Relaxed structures from a DFT study of a regular Si-Si bond near the interface of Si4O5N2 on Si(001)

They can include metastable forms and reference structures, such as a clean host or a free molecule. Learned potentials proposed many of the starting structures, and made any amorphous part.

A reaction's end (H7N22O54Si154, charge +1), relaxed in r2SCAN:
237
Lattice="11.5491 0 0 0 11.5491 0 -0.5436 -0.5228 28.8671" pbc="T T T"
O 10.912 7.297 0.172
O 3.305 11.326 0.32
O 0.397 11.352 0.295
Si 10.303 11.422 0.503
Si 9.294 3.845 0.565
O 5.15 6.025 0.585
Si 4.574 7.537 0.65
Si 4.947 11.258 0.625
Si 2.191 3.556 0.655
Si 5.188 3.281 0.824
Si 9.467 7.452 1.014
Si 2.274 7.587 1.011
Si 1.847 11.351 1.117
Si 9.561 1.792 1.81
O 5.56 8.073 1.832
Si 5.47 5.235 2.031
Si 1.793 5.525 2.019
Si 9.553 9.585 1.963
Si 5.486 1.458 2.135
Si 1.837 1.825 2.232
Si 9.38 5.514 2.227
Si 5.537 9.664 2.281
Si 1.818 9.422 2.373
Si 7.585 1.72 3.261
Si 11.353 1.858 3.41
Si 7.389 5.6 3.412
Si 11.405 5.557 3.426
Si 7.617 9.652 3.389
Si 3.649 5.559 3.501
Si 11.341 9.454 3.512
Si 3.697 1.723 3.629
Si 3.69 9.564 3.732
Si 7.497 3.647 4.731
Si 7.499 7.606 4.699
Si 7.583 -0.067 4.817
Si 11.356 7.496 4.809
Si 11.363 11.446 4.781
Si 3.7 3.685 4.911
Si 11.38 3.701 4.858
Si 3.699 7.511 4.867
Si 3.642 11.444 5.047
Si 9.407 7.528 6.132
Si 9.478 -0.11 6.191
Si 1.748 3.68 6.233
Si 5.645 3.669 6.211
Si 9.415 3.697 6.16
Si 1.737 7.531 6.182
Si 5.641 7.552 6.177
Si 5.658 11.424 6.217
Si 1.669 11.432 6.25
Si 5.65 5.624 7.546
Si 9.42 5.626 7.536
Si 1.711 9.471 7.53
Si 5.619 9.478 7.543
Si 9.445 9.473 7.507
Si 1.728 1.778 7.609
Si 5.628 1.764 7.589
Si 9.456 1.79 7.568
Si 1.748 5.625 7.573
Si 3.684 1.75 8.918
Si 7.537 1.757 8.94
Si 3.701 5.63 8.91
Si 7.534 5.627 8.945
Si 11.357 5.628 8.919
Si 3.652 9.492 8.863
Si 7.536 9.485 8.904
Si 11.36 9.48 8.898
Si 11.368 1.776 8.954
Si 3.665 7.593 10.247
Si -0.17 -0.165 10.305
Si 3.668 -0.174 10.277
Si 7.526 -0.165 10.312
Si -0.171 3.694 10.288
Si 3.69 3.675 10.257
Si 7.523 3.68 10.272
Si -0.169 7.582 10.267
Si 7.53 7.579 10.276
Si 9.44 3.643 11.61
Si 1.776 3.655 11.629
Si 5.601 3.681 11.63
Si 1.754 7.556 11.648
Si 9.465 7.609 11.618
Si 5.582 7.653 11.611
Si 1.772 -0.177 11.676
Si 5.571 -0.168 11.66
Si 9.458 -0.161 11.672
Si 9.477 5.617 12.827
Si 5.535 5.689 12.856
Si 1.757 1.749 13.047
Si 5.569 1.751 13.015
Si 9.442 1.755 13.042
Si 1.764 5.584 12.956
Si 1.812 9.459 13.072
Si 5.624 9.515 13.111
Si 9.454 9.492 13.069
Si 7.521 5.774 14.041
Si -0.215 5.452 14.227
Si 3.691 5.66 14.325
Si -0.179 1.692 14.413
Si 7.487 1.715 14.38
Si 3.679 1.795 14.434
Si -0.144 9.43 14.39
Si 3.718 9.455 14.523
Si 7.568 9.613 14.516
Si 7.331 3.854 15.278
Si -0.098 7.374 15.516
Si 7.551 7.539 15.602
Si -0.179 -0.233 15.811
Si 3.74 -0.112 15.82
Si -0.264 3.605 15.778
Si 3.639 3.778 15.766
Si 3.753 7.475 15.875
Si 7.628 -0.028 16.056
Si 9.078 3.832 16.726
Si 5.643 4.444 16.811
Si 9.529 7.08 16.767
Si 1.706 6.876 16.915
Si 1.753 0.176 17.03
Si 1.696 4.358 17.003
Si 5.793 6.796 16.955
H 1.755 1.679 17.077
Si 5.589 -0.053 17.306
N 9.346 5.398 17.416
Si 9.681 -0.057 17.475
O 8.323 2.752 17.779
O 5.372 10.105 18.219
O 1.363 7.755 18.277
N 5.657 1.34 18.421
O 6.068 3.952 18.356
N 9.787 7.609 18.441
O 10.236 1.098 18.542
O 6.289 6.963 18.521
O 9.49 10.207 18.461
Si 6.916 2.587 18.603
O 1.68 3.811 18.602
H 0.112 4.789 18.916
Si 9.612 6.007 18.942
Si 1.845 -0.07 19.362
Si 9.389 8.928 19.441
O 11.142 5.384 19.512
N 3.561 -0.11 19.619
O 3.416 8.659 19.557
Si 4.433 9.935 19.556
Si 1.814 8.366 19.697
Si 4.538 1.32 19.773
Si 7.114 7.064 19.91
Si 10.852 1.298 20.045
N 1.033 1.47 19.967
Si 1.888 3.017 20.041
N 7.801 8.654 20.031
O 7.421 2.307 20.105
N 1.182 9.972 20.058
N 8.47 5.901 20.151
N 3.474 2.544 20.517
O 1.366 7.091 20.726
O 7.544 -0.305 20.804
O 10.378 9.005 20.778
O 5.408 9.69 20.821
O 10.591 -0.027 20.92
O 10.146 2.497 20.893
O 1.317 4.279 21.034
Si 0.503 5.711 20.972
H 6.124 6.825 20.957
Si 7.012 9.741 21.084
Si 7.043 1.184 21.234
Si -0.101 10.181 21.197
N 5.358 1.184 21.329
Si 8.99 5.64 21.77
N 10.733 5.882 22.049
H 2.869 0.572 22.06
Si 3.872 1.638 22.061
O 8.621 4.145 22.233
Si 9.251 2.659 22.27
O 7.995 1.642 22.458
O 8.083 6.711 22.556
O 7.319 9.28 22.615
O 0.552 10.373 22.672
Si 7.22 7.83 23.34
O 5.635 7.439 23.371
O 3.95 2.064 23.63
O 10.185 2.452 23.558
Si 10.942 6.176 23.758
H 1.029 4.552 23.867
O 10.809 7.757 24.088
Si 1.016 10.903 24.167
O 2.525 -0.053 24.35
N 0.846 5.449 24.305
O 3.226 8.111 24.33
H 7.07 4.371 24.359
O 9.613 5.543 24.448
O 0.062 0.569 24.618
Si 4.701 7.526 24.695
Si 3.587 1.056 24.908
Si 10.494 1.68 24.947
N 7.832 7.76 24.932
N 0.878 9.504 25.131
N 7.093 4.965 25.175
Si 8.365 6.095 25.338
O 4.92 0.29 25.411
O 4.588 6.043 25.379
Si 10.907 8.777 25.363
O 9.788 9.932 25.431
Si 2.197 8.517 25.539
O 9.214 0.939 25.603
N 5.375 8.634 25.823
O 11.017 2.811 25.963
Si 1.341 5.555 25.971
Si 7.055 8.847 26.048
N 7.271 10.568 26.023
O 3.024 1.967 26.118
Si 5.718 5.158 26.176
O 1.79 7.087 26.183
Si 8.898 11.033 26.247
O 2.467 4.476 26.394
Si 5.93 -0.065 26.654
O 10.878 7.929 26.733
O 2.955 9.386 26.657
N 5.088 3.683 26.796
Si 3.396 3.294 27.016
N -0.002 5.266 27.015
N 8.867 6.168 26.953
Si 4.45 9.114 27.178
O 6.491 1.315 27.295
Si -0.399 3.623 27.352
O 6.289 6.052 27.417
Si 10.456 6.523 27.438
O 7.452 8.395 27.562
O 9.225 11.024 27.836
Si 6.073 2.763 27.931
N 5.096 10.554 27.877
Si 7.62 6.808 27.962
O 0.714 2.833 28.201
O 4.372 7.895 28.218
O 9.871 3.59 28.3
O 7.42 3.464 28.485
H 1.213 7.306 28.521
N 3.183 2.985 28.726

A reaction's end (H7N22O54Si154, charge +1), relaxed in r2SCAN:
237
Lattice="11.5491 0 0 0 11.5491 0 -0.5436 -0.5228 28.8671" pbc="T T T"
O 10.911 7.296 0.162
O 3.306 11.325 0.321
O 0.399 11.352 0.296
Si 10.305 11.42 0.495
Si 9.296 3.843 0.565
O 5.153 6.023 0.589
Si 4.947 11.251 0.628
Si 2.192 3.559 0.658
Si 4.572 7.533 0.651
Si 5.193 3.283 0.828
Si 9.467 7.449 1.004
Si 2.272 7.587 1.009
Si 1.848 11.351 1.117
Si 9.56 1.79 1.806
O 5.553 8.07 1.838
Si 5.472 5.236 2.035
Si 1.79 5.528 2.019
Si 9.551 9.582 1.955
Si 5.485 1.456 2.135
Si 1.837 1.826 2.232
Si 9.379 5.515 2.225
Si 5.533 9.661 2.286
Si 1.818 9.422 2.373
Si 7.584 1.721 3.258
Si 11.351 1.86 3.406
Si 7.39 5.605 3.412
Si 11.402 5.56 3.424
Si 7.616 9.653 3.385
Si 3.648 5.561 3.501
Si 11.337 9.456 3.507
Si 3.696 1.724 3.629
Si 3.686 9.566 3.736
Si 7.495 3.65 4.728
Si 7.497 7.61 4.698
Si 7.582 -0.065 4.813
Si 11.353 7.5 4.806
Si 11.361 11.449 4.776
Si 3.697 3.688 4.91
Si 11.377 3.704 4.854
Si 3.696 7.513 4.869
Si 3.639 11.447 5.048
Si 9.405 7.534 6.129
Si 1.664 -0.112 6.248
Si 9.476 -0.104 6.186
Si 1.744 3.685 6.23
Si 5.643 3.674 6.209
Si 9.413 3.702 6.156
Si 1.732 7.535 6.18
Si 5.639 7.557 6.177
Si 5.657 11.427 6.216
Si 5.648 5.628 7.545
Si 9.416 5.631 7.532
Si 1.705 9.476 7.528
Si 5.617 9.482 7.545
Si 9.442 9.48 7.5
Si 1.722 1.783 7.605
Si 5.625 1.769 7.586
Si 9.453 1.796 7.562
Si 1.742 5.63 7.571
Si 3.678 1.757 8.912
Si 7.536 1.764 8.935
Si 3.696 5.637 8.906
Si 7.532 5.634 8.941
Si 11.351 5.635 8.918
Si 3.646 9.499 8.861
Si 7.539 9.492 8.902
Si 11.353 9.488 8.895
Si 11.362 1.784 8.95
Si 3.659 7.6 10.244
Si -0.179 -0.158 10.301
Si 3.657 -0.164 10.272
Si 7.523 -0.155 10.309
Si -0.178 3.7 10.286
Si 3.684 3.682 10.251
Si 7.522 3.686 10.268
Si -0.178 7.59 10.264
Si 7.534 7.586 10.273
Si 5.563 -0.156 11.649
Si 9.436 3.647 11.613
Si 1.77 3.664 11.624
Si 5.597 3.692 11.619
Si 1.744 7.568 11.642
Si 9.463 7.609 11.627
Si 5.584 7.672 11.597
Si 1.76 -0.168 11.672
Si 9.453 -0.151 11.673
Si 9.479 5.613 12.841
Si 5.549 5.707 12.831
Si 1.756 5.595 12.948
Si 1.74 1.759 13.042
Si 5.564 1.762 13.003
Si 9.435 1.764 13.05
Si 1.801 9.469 13.068
Si 5.616 9.533 13.101
Si 9.442 9.502 13.067
Si 7.516 5.784 14.044
Si -0.207 5.446 14.248
Si 3.701 5.709 14.282
Si -0.186 1.696 14.428
Si 7.473 1.72 14.38
Si 3.668 1.804 14.413
Si -0.156 9.432 14.383
Si 3.711 9.476 14.513
Si 7.552 9.632 14.511
Si 7.316 3.858 15.275
Si -0.144 7.381 15.515
Si 7.529 7.56 15.592
Si 3.618 3.819 15.686
Si -0.195 -0.239 15.811
Si 3.733 -0.092 15.815
Si 11.239 3.592 15.826
Si 3.747 7.497 15.864
Si 7.611 -0.014 16.063
Si 9.03 3.87 16.765
Si 5.616 4.461 16.787
Si 9.481 7.094 16.783
Si 1.674 4.445 16.907
Si 1.682 6.943 16.894
Si 1.741 0.185 17.016
Si 5.783 6.813 16.953
H 1.719 1.686 17.055
Si 5.57 -0.05 17.318
N 9.277 5.435 17.414
Si 9.668 -0.043 17.476
O 8.267 2.785 17.806
O 1.363 7.837 18.234
O 5.341 10.099 18.21
O 5.968 3.937 18.348
N 9.78 7.633 18.424
O 10.225 1.127 18.527
N 5.632 1.328 18.456
H 3.238 3.858 18.531
O 6.275 6.965 18.516
O 9.476 10.235 18.47
Si 6.866 2.601 18.628
O 2.271 3.74 18.567
Si 9.693 6.005 18.952
Si 1.841 -0.079 19.345
Si 9.384 8.936 19.43
O 11.131 5.426 19.45
N 3.547 -0.127 19.639
O 3.408 8.646 19.573
Si 4.423 9.915 19.562
Si 1.798 8.366 19.694
Si 4.547 1.27 19.832
N 1.031 1.507 19.921
Si 7.132 7.056 19.896
Si 10.841 1.331 20.029
N 7.795 8.659 20.014
O 7.369 2.33 20.132
Si 1.926 2.978 20.139
N 8.479 5.914 20.126
N 1.174 9.982 20.051
N 3.498 2.502 20.613
O 1.348 7.087 20.677
O 7.563 -0.307 20.797
Si 0.418 5.706 20.821
O 10.364 9.031 20.775
O 5.413 9.695 20.816
O 10.617 0.003 20.906
O 10.136 2.511 20.891
O 1.306 4.278 20.937
H 6.134 6.827 20.94
Si 7.019 9.738 21.076
Si -0.106 10.194 21.192
Si 7.057 1.172 21.251
N 5.375 1.121 21.376
Si 8.998 5.643 21.741
N 10.739 5.859 22.031
H 2.904 0.509 22.111
Si 3.903 1.58 22.126
O 8.607 4.152 22.228
Si 9.253 2.677 22.274
O 8.012 1.638 22.464
O 8.089 6.705 22.549
O 7.322 9.277 22.608
O 0.55 10.381 22.669
Si 7.227 7.823 23.329
O 5.639 7.438 23.367
O 10.193 2.461 23.557
O 3.961 2.042 23.678
Si 10.955 6.163 23.727
H 1.131 4.615 23.809
O 10.809 7.749 24.064
Si 1.01 10.895 24.172
H 7.068 4.38 24.338
N 0.855 5.454 24.305
O 3.228 8.102 24.332
O 2.519 -0.065 24.378
O 9.631 5.539 24.446
O 0.059 0.566 24.617
Si 4.706 7.519 24.691
Si 10.492 1.679 24.943
N 7.837 7.753 24.925
Si 3.582 1.033 24.95
N 0.877 9.489 25.127
N 7.101 4.956 25.168
Si 8.376 6.086 25.325
Si 10.904 8.76 25.343
O 4.917 0.266 25.436
O 4.595 6.032 25.37
O 9.791 9.924 25.419
Si 2.198 8.508 25.541
O 9.21 0.931 25.589
N 5.379 8.624 25.824
O 11.012 2.797 25.972
Si 1.344 5.55 25.967
Si 7.059 8.836 26.043
N 7.276 10.558 26.025
O 3.022 1.949 26.154
Si 5.724 5.148 26.168
O 1.8 7.08 26.199
Si 8.903 11.024 26.237
O 2.471 4.468 26.39
Si 5.939 -0.079 26.668
O 10.873 7.916 26.715
O 2.958 9.383 26.655
N 5.091 3.675 26.794
N 8.867 6.154 26.946
Si 3.398 3.293 27.024
N 0.003 5.259 27.013
Si 4.453 9.104 27.177
O 6.495 1.304 27.307
Si -0.395 3.619 27.352
O 6.289 6.04 27.413
Si 10.455 6.513 27.427
O 7.456 8.384 27.557
O 9.236 11.022 27.826
Si 6.076 2.758 27.931
N 5.103 10.538 27.888
Si 7.622 6.795 27.952
O 0.72 2.831 28.203
O 4.372 7.888 28.219
O 9.881 3.591 28.311
O 7.425 3.459 28.481
H 1.209 7.309 28.521
N 3.187 2.994 28.736

A reaction's end (H7N22O54Si154, charge +1), relaxed in r2SCAN:
237
Lattice="11.5491 0 0 0 11.5491 0 -0.5436 -0.5228 28.8671" pbc="T T T"
O 10.914 7.296 0.163
O 0.398 11.348 0.296
O 3.307 11.323 0.321
Si 10.304 11.418 0.492
Si 2.199 3.555 0.649
Si 9.299 3.845 0.573
O 5.156 6.022 0.589
Si 4.949 11.249 0.625
Si 4.574 7.531 0.65
Si 5.204 3.283 0.824
Si 9.468 7.445 1.002
Si 2.273 7.585 1.006
Si 1.848 11.348 1.115
Si 9.561 1.786 1.806
O 5.55 8.067 1.842
Si 5.473 5.234 2.034
Si 1.789 5.523 2.011
Si 9.55 9.579 1.952
Si 5.487 1.454 2.132
Si 1.837 1.824 2.227
Si 9.373 5.516 2.23
Si 5.532 9.659 2.285
Si 1.817 9.418 2.371
Si 7.584 1.717 3.258
Si 11.352 1.855 3.405
Si 7.386 5.604 3.415
Si 11.402 5.555 3.418
Si 7.616 9.65 3.383
Si 3.644 5.556 3.494
Si 11.336 9.452 3.504
Si 3.696 1.72 3.625
Si 3.685 9.562 3.735
Si 7.493 3.647 4.727
Si 7.494 7.608 4.698
Si 7.58 -0.07 4.813
Si 11.352 7.494 4.801
Si 11.358 11.443 4.776
Si 3.694 3.684 4.905
Si 11.375 3.7 4.85
Si 3.692 7.507 4.863
Si 3.638 11.444 5.047
Si 9.405 7.525 6.124
Si 9.472 -0.112 6.188
Si 1.741 3.68 6.227
Si 5.638 3.67 6.204
Si 9.411 3.699 6.153
Si 1.73 7.528 6.176
Si 5.634 7.55 6.173
Si 1.662 11.43 6.247
Si 5.655 11.421 6.216
Si 5.643 5.623 7.542
Si 9.413 5.627 7.532
Si 1.703 9.467 7.525
Si 5.612 9.471 7.541
Si 9.44 9.466 7.499
Si 1.718 1.779 7.602
Si 5.62 1.767 7.581
Si 9.449 1.793 7.559
Si 1.739 5.625 7.569
Si 3.675 1.752 8.907
Si 7.53 1.765 8.93
Si 11.358 1.778 8.947
Si 3.693 5.63 8.905
Si 7.527 5.628 8.941
Si 11.348 5.63 8.916
Si 3.643 9.486 8.858
Si 7.533 9.468 8.896
Si 11.352 9.476 8.893
Si 3.681 3.675 10.249
Si 3.655 7.59 10.248
Si -0.184 -0.166 10.292
Si 3.657 -0.172 10.261
Si 7.519 -0.17 10.278
Si -0.183 3.695 10.283
Si 7.515 3.686 10.271
Si -0.182 7.581 10.268
Si 7.523 7.569 10.287
Si 5.573 -0.174 11.622
Si 9.436 -0.166 11.646
Si 9.433 3.648 11.612
Si 1.765 3.659 11.62
Si 5.589 3.688 11.625
Si 1.741 7.557 11.649
Si 5.567 7.647 11.617
Si 9.46 7.595 11.633
Si 1.759 -0.177 11.658
Si 9.48 5.604 12.862
Si 5.514 5.686 12.873
Si 1.744 1.749 13.028
Si 5.588 1.735 12.973
Si 9.413 1.742 13.018
Si 1.747 5.58 12.958
Si 1.798 9.468 13.062
Si 5.621 9.534 13.092
Si 9.425 9.503 13.056
Si 7.505 5.779 14.047
Si -0.197 5.444 14.271
Si 3.65 5.676 14.343
Si -0.209 1.674 14.377
Si 7.474 1.72 14.38
Si 3.699 1.778 14.369
Si -0.17 9.441 14.36
Si 3.717 9.483 14.497
Si 7.546 9.629 14.516
Si 7.311 3.858 15.28
Si -0.179 7.404 15.504
Si 7.51 7.552 15.594
Si 3.688 3.735 15.709
Si -0.205 -0.232 15.805
Si 3.746 -0.084 15.816
Si 11.194 3.549 15.782
Si 3.754 7.527 15.861
Si 7.615 -0.011 16.064
Si 9.026 3.859 16.763
Si 5.635 4.45 16.83
Si 9.46 7.093 16.785
Si 1.663 7.21 16.89
Si 1.741 0.116 17.03
H 1.707 1.734 16.964
Si 1.718 3.458 16.966
Si 5.772 6.809 16.968
Si 5.581 -0.029 17.332
H 1.703 5.766 17.341
N 9.277 5.427 17.406
Si 9.673 -0.034 17.492
O 8.296 2.754 17.796
O 1.322 8.178 18.166
O 5.351 10.119 18.217
O 6.049 3.961 18.372
N 9.766 7.63 18.422
O 10.258 1.123 18.539
N 5.646 1.354 18.453
O 6.28 6.982 18.519
O 9.478 10.234 18.467
Si 6.9 2.599 18.636
O 1.996 3.59 18.555
Si 9.688 5.998 18.949
Si 1.845 -0.019 19.421
O 11.117 5.419 19.442
Si 9.386 8.936 19.433
N 3.561 -0.088 19.623
O 3.403 8.689 19.587
Si 4.428 9.95 19.57
Si 1.784 8.458 19.689
Si 4.549 1.326 19.829
Si 7.133 7.062 19.904
N 1.034 1.489 19.994
N 7.799 8.666 20.024
Si 10.847 1.332 20.06
O 7.41 2.319 20.133
Si 1.929 3.02 20.092
N 8.476 5.916 20.126
N 1.183 10.056 20.114
N 3.489 2.519 20.619
O 1.329 7.123 20.575
O 7.568 -0.299 20.814
Si 0.434 5.717 20.788
O 10.38 9.039 20.766
O 5.417 9.717 20.822
O 10.562 0.013 20.936
O 10.142 2.528 20.897
O 1.342 4.323 20.945
H 6.132 6.837 20.945
Si 7.022 9.748 21.086
Si -0.129 10.226 21.223
Si 7.063 1.182 21.262
N 5.382 1.155 21.37
Si 9.016 5.655 21.738
N 10.758 5.884 22.017
H 2.93 0.501 22.113
Si 3.898 1.6 22.118
O 8.627 4.168 22.238
Si 9.261 2.687 22.282
O 8.013 1.656 22.476
O 8.103 6.717 22.545
O 7.323 9.282 22.616
O 0.505 10.403 22.707
Si 7.233 7.825 23.33
O 5.646 7.438 23.367
O 10.203 2.454 23.56
O 3.958 2.049 23.677
Si 10.97 6.174 23.716
H 1.224 4.695 23.759
O 10.815 7.758 24.062
Si 1.005 10.907 24.199
H 7.077 4.384 24.329
N 0.866 5.467 24.306
O 3.231 8.1 24.337
O 2.519 -0.062 24.38
O 9.648 5.548 24.441
O 0.07 0.58 24.671
Si 4.71 7.516 24.69
Si 3.585 1.037 24.944
N 7.844 7.752 24.925
Si 10.485 1.686 24.956
N 0.882 9.492 25.14
N 7.113 4.955 25.162
Si 8.389 6.086 25.319
Si 10.908 8.763 25.344
O 4.919 0.266 25.432
O 4.603 6.028 25.366
O 9.794 9.928 25.42
Si 2.204 8.509 25.548
O 9.198 0.932 25.586
N 5.384 8.619 25.825
O 10.972 2.814 25.988
Si 1.354 5.554 25.966
Si 7.065 8.832 26.042
N 7.276 10.554 26.025
O 3.029 1.949 26.154
Si 5.735 5.145 26.161
O 1.813 7.083 26.213
Si 8.902 11.024 26.235
O 2.482 4.472 26.389
Si 5.94 -0.082 26.663
O 10.876 7.919 26.716
O 2.967 9.386 26.658
N 5.101 3.673 26.79
N 8.875 6.15 26.943
Si 3.406 3.293 27.02
N 0.013 5.266 27.014
Si 4.46 9.102 27.177
O 6.498 1.299 27.305
Si -0.391 3.63 27.362
O 6.295 6.035 27.41
Si 10.462 6.516 27.427
O 7.462 8.38 27.557
O 9.235 11.024 27.825
Si 6.087 2.756 27.924
Si 7.629 6.791 27.947
N 5.108 10.537 27.888
O 0.734 2.829 28.188
O 4.379 7.887 28.222
O 9.911 3.62 28.357
O 7.446 3.449 28.463
H 1.21 7.313 28.52
N 3.197 2.993 28.734

A reaction's end (H7N22O54Si154, charge +1), relaxed in r2SCAN:
237
Lattice="11.5491 0 0 0 11.5491 0 -0.5436 -0.5228 28.8671" pbc="T T T"
O 10.915 7.297 0.165
O 3.31 11.327 0.32
O 0.401 11.353 0.296
Si 10.307 11.422 0.496
Si 9.302 3.848 0.572
O 5.158 6.026 0.59
Si 4.951 11.255 0.625
Si 2.2 3.559 0.652
Si 4.578 7.537 0.651
Si 5.202 3.286 0.827
Si 9.47 7.451 1.006
Si 2.277 7.59 1.01
Si 1.851 11.353 1.116
Si 9.564 1.792 1.809
O 5.557 8.074 1.839
Si 5.475 5.239 2.037
Si 1.794 5.528 2.017
Si 9.553 9.585 1.958
Si 5.489 1.459 2.135
Si 1.84 1.828 2.23
Si 9.378 5.52 2.231
Si 5.536 9.665 2.286
Si 1.821 9.425 2.374
Si 7.586 1.723 3.262
Si 11.355 1.862 3.409
Si 7.39 5.608 3.419
Si 11.405 5.562 3.426
Si 7.618 9.656 3.389
Si 3.649 5.563 3.502
Si 11.34 9.459 3.51
Si 3.699 1.727 3.628
Si 3.689 9.569 3.737
Si 7.496 3.652 4.733
Si 7.497 7.614 4.704
Si 7.583 -0.063 4.818
Si 11.355 7.502 4.81
Si 11.363 11.451 4.781
Si 3.698 3.689 4.912
Si 11.378 3.706 4.857
Si 3.697 7.516 4.87
Si 3.64 11.451 5.05
Si 9.406 7.536 6.134
Si 9.477 -0.102 6.192
Si 1.746 3.686 6.234
Si 5.642 3.675 6.214
Si 9.414 3.704 6.161
Si 1.735 7.538 6.184
Si 5.639 7.56 6.182
Si 5.657 11.43 6.22
Si 1.666 -0.109 6.253
Si 5.646 5.63 7.549
Si 9.417 5.633 7.537
Si 1.707 9.479 7.533
Si 9.442 9.482 7.508
Si 1.723 1.786 7.613
Si 5.623 1.771 7.593
Si 9.452 1.798 7.571
Si 1.744 5.632 7.575
Si 5.615 9.486 7.55
Si 3.678 1.76 8.923
Si 7.533 1.766 8.944
Si 3.697 5.638 8.913
Si 7.531 5.635 8.946
Si 11.352 5.636 8.921
Si 3.646 9.502 8.87
Si 7.536 9.495 8.908
Si 11.355 9.49 8.901
Si 11.362 1.786 8.958
Si -0.178 -0.156 10.309
Si 3.656 -0.162 10.285
Si 7.52 -0.155 10.319
Si -0.178 3.704 10.292
Si 3.684 3.686 10.263
Si 7.516 3.689 10.276
Si -0.175 7.591 10.268
Si 3.659 7.601 10.251
Si 7.528 7.587 10.277
Si 1.767 3.664 11.634
Si 5.596 3.697 11.637
Si 9.432 3.65 11.615
Si 9.46 7.611 11.623
Si 5.58 7.667 11.609
Si 1.758 -0.164 11.687
Si 5.562 -0.152 11.664
Si 9.453 -0.148 11.68
Si 1.745 7.565 11.651
Si 9.475 5.621 12.839
Si 5.53 5.711 12.859
Si 5.56 1.766 13.02
Si 1.756 5.594 12.96
Si 1.74 1.764 13.059
Si 9.439 1.768 13.054
Si 1.802 9.466 13.076
Si 5.611 9.529 13.111
Si 9.445 9.497 13.069
Si 7.516 5.784 14.05
Si -0.218 5.427 14.242
Si 3.684 5.682 14.323
Si -0.191 1.714 14.442
Si 7.481 1.732 14.382
Si 3.667 1.818 14.435
Si -0.158 9.431 14.392
Si 3.707 9.471 14.528
Si 7.557 9.641 14.511
Si 7.317 3.866 15.29
Si -0.113 7.363 15.507
Si 7.491 7.572 15.601
Si -0.185 -0.233 15.81
Si 3.731 -0.092 15.816
Si -0.269 3.615 15.845
Si 3.604 3.808 15.752
Si 3.72 7.493 15.886
Si 7.622 -0.008 16.059
Si 9.055 3.852 16.747
Si 9.469 7.043 16.699
Si 5.612 4.437 16.81
Si 1.68 6.871 16.939
Si 1.745 0.17 17.03
Si 5.754 6.788 16.961
H 1.72 1.668 17.063
Si 1.702 4.36 17.08
Si 5.58 -0.039 17.302
N 9.274 5.444 17.429
Si 9.683 -0.041 17.474
O 8.308 2.767 17.794
O 5.371 10.101 18.19
O 1.268 7.842 18.252
H 10.967 7.828 18.336
N 5.652 1.335 18.433
O 6.043 3.95 18.358
N 9.953 7.647 18.448
O 10.238 1.105 18.542
O 6.275 6.952 18.518
O 9.51 10.204 18.456
Si 6.899 2.591 18.613
O 1.982 3.705 18.568
Si 9.732 5.938 18.965
Si 1.849 -0.066 19.364
O 11.171 5.422 19.463
O 3.405 8.645 19.494
Si 9.377 8.98 19.488
Si 4.426 9.919 19.52
N 3.565 -0.126 19.611
Si 1.809 8.366 19.703
Si 4.547 1.299 19.801
Si 7.122 7.025 19.895
Si 10.874 1.317 20.04
N 1.052 1.471 19.958
Si 1.937 3.019 20.043
N 7.798 8.633 19.985
O 7.409 2.303 20.112
N 8.513 5.937 20.115
N 1.189 9.974 20.074
N 3.496 2.502 20.578
O 1.373 7.083 20.683
O 7.555 -0.33 20.775
Si 0.47 5.676 20.847
O 10.375 9.03 20.797
O 5.404 9.651 20.781
O 10.602 -0.015 20.911
O 10.159 2.502 20.889
O 1.339 4.272 20.994
H 6.144 6.795 20.953
Si 7.001 9.723 21.053
Si 7.058 1.161 21.232
Si -0.085 10.206 21.214
N 5.378 1.125 21.349
Si 9.026 5.644 21.747
N 10.76 5.867 22.032
H 2.916 0.5 22.095
Si 3.894 1.591 22.087
O 8.622 4.148 22.198
Si 9.261 2.665 22.26
O 8.021 1.623 22.443
O 8.093 6.701 22.533
O 7.321 9.255 22.576
O 0.554 10.392 22.69
Si 7.228 7.813 23.323
O 5.641 7.433 23.363
O 3.964 2.044 23.648
O 10.183 2.459 23.557
Si 10.969 6.166 23.731
H 1.178 4.645 23.791
O 10.82 7.751 24.073
Si 1.019 10.909 24.191
H 7.076 4.376 24.34
N 0.866 5.456 24.31
O 3.232 8.103 24.332
O 2.528 -0.058 24.379
O 9.634 5.542 24.433
O 0.067 0.579 24.635
Si 4.709 7.518 24.69
Si 3.596 1.048 24.928
Si 10.489 1.686 24.947
N 7.843 7.754 24.915
N 0.884 9.498 25.137
N 7.108 4.959 25.164
Si 8.385 6.087 25.321
Si 10.912 8.765 25.35
O 4.929 0.279 25.425
O 4.602 6.032 25.369
O 9.795 9.927 25.42
Si 2.205 8.513 25.544
O 9.21 0.932 25.59
N 5.386 8.623 25.82
O 10.993 2.811 25.976
Si 1.355 5.555 25.971
Si 7.066 8.838 26.036
N 7.28 10.559 26.02
O 3.036 1.962 26.136
Si 5.733 5.149 26.167
O 1.808 7.086 26.203
Si 8.906 11.026 26.238
O 2.484 4.478 26.396
Si 5.943 -0.074 26.661
O 10.881 7.924 26.723
O 2.969 9.386 26.655
N 5.103 3.677 26.794
N 8.877 6.158 26.941
Si 3.409 3.296 27.02
N 0.011 5.266 27.014
Si 4.463 9.106 27.176
O 6.502 1.305 27.305
Si -0.39 3.627 27.357
O 6.298 6.044 27.41
Si 10.464 6.519 27.43
O 7.467 8.386 27.548
O 9.236 11.022 27.828
Si 6.087 2.76 27.931
Si 7.631 6.799 27.948
N 5.11 10.543 27.883
O 0.733 2.833 28.191
O 4.383 7.89 28.218
O 9.901 3.609 28.335
O 7.441 3.458 28.473
H 1.213 7.315 28.523
N 3.197 2.991 28.732
